Relaxed structures: C2/m Al2O3(100) on Pmmm KAuO2(010)

2 cells of Al2O3(100) on 2 of KAuO2(010), with [001] along [001]; the film is strained by +4.2% and +3.5% in the plane and −3.8% along its normal. The learned potential PET-MAD placed the film on the substrate, for up to three pairs of terminations. DFT then relaxed up to 6 Å on each side of the interface, with the rest of the substrate held and the rest of the film rigid, and the same atoms of each slab alone.

The strained slab of C2/m Al2O3(100) alone (32 Al and 48 O atoms), relaxed in r2SCAN+rVV10:
80
Lattice="0 5.8059 0 -6.0499 0 0 0 0 33.6" pbc="T T F"
O -6.008 1.656 6.717
O -2.982 1.656 6.717
O -6.007 4.137 6.735
O -2.982 4.137 6.735
Al -4.495 2.892 6.958
Al -1.47 2.893 6.958
Al -6.007 5.803 7.464
Al -2.982 5.803 7.464
O -4.495 0.013 8.418
O -1.47 0.013 8.418
O -4.495 2.874 8.761
O -1.47 2.874 8.761
Al -6.007 2.912 9.667
Al -2.982 2.912 9.667
Al -4.495 5.712 10.279
Al -1.47 5.712 10.279
O -6.007 4.538 10.361
O -2.982 4.538 10.361
O -6.007 1.287 10.456
O -2.982 1.287 10.456
O -4.495 0.072 12.178
O -1.47 0.072 12.178
Al -6.008 1.466 12.332
Al -2.983 1.466 12.332
O -4.495 2.653 12.288
O -1.47 2.653 12.288
Al -4.494 4.273 13.027
Al -1.469 4.273 13.027
O -6.006 4.329 13.949
O -2.982 4.329 13.949
O -6.008 1.35 14.167
O -2.983 1.35 14.167
Al -4.496 1.406 15.089
Al -1.471 1.406 15.089
O -4.496 3.026 15.828
O -1.471 3.026 15.828
Al -6.008 4.214 15.784
Al -2.983 4.214 15.784
O -4.496 5.608 15.939
O -1.471 5.608 15.939
O -6.007 4.403 17.663
O -2.982 4.403 17.663
O -6.008 1.178 17.773
O -2.983 1.178 17.773
Al -4.495 5.796 17.818
Al -1.47 5.796 17.818
Al -6.007 2.798 18.512
Al -2.982 2.798 18.512
O -4.494 2.854 19.434
O -1.469 2.854 19.434
O -4.496 5.681 19.652
O -1.471 5.681 19.652
Al -6.008 5.737 20.574
Al -2.983 5.737 20.574
O -6.008 1.551 21.313
O -2.983 1.551 21.313
Al -4.496 2.739 21.269
Al -1.471 2.739 21.269
O -6.008 4.133 21.424
O -2.983 4.133 21.424
O -4.495 2.914 23.141
O -1.471 2.914 23.141
O -4.496 5.47 23.234
O -1.471 5.47 23.234
Al -6.009 4.297 23.327
Al -2.984 4.297 23.327
Al -4.495 1.291 23.933
Al -1.47 1.291 23.933
O -6.007 1.325 24.837
O -2.982 1.325 24.837
O -6.009 4.187 25.188
O -2.984 4.187 25.188
Al -4.496 4.199 26.14
Al -1.471 4.199 26.14
Al -6.009 1.306 26.643
Al -2.984 1.306 26.643
O -4.498 0.063 26.87
O -1.473 0.063 26.87
O -4.497 2.537 26.888
O -1.472 2.537 26.888
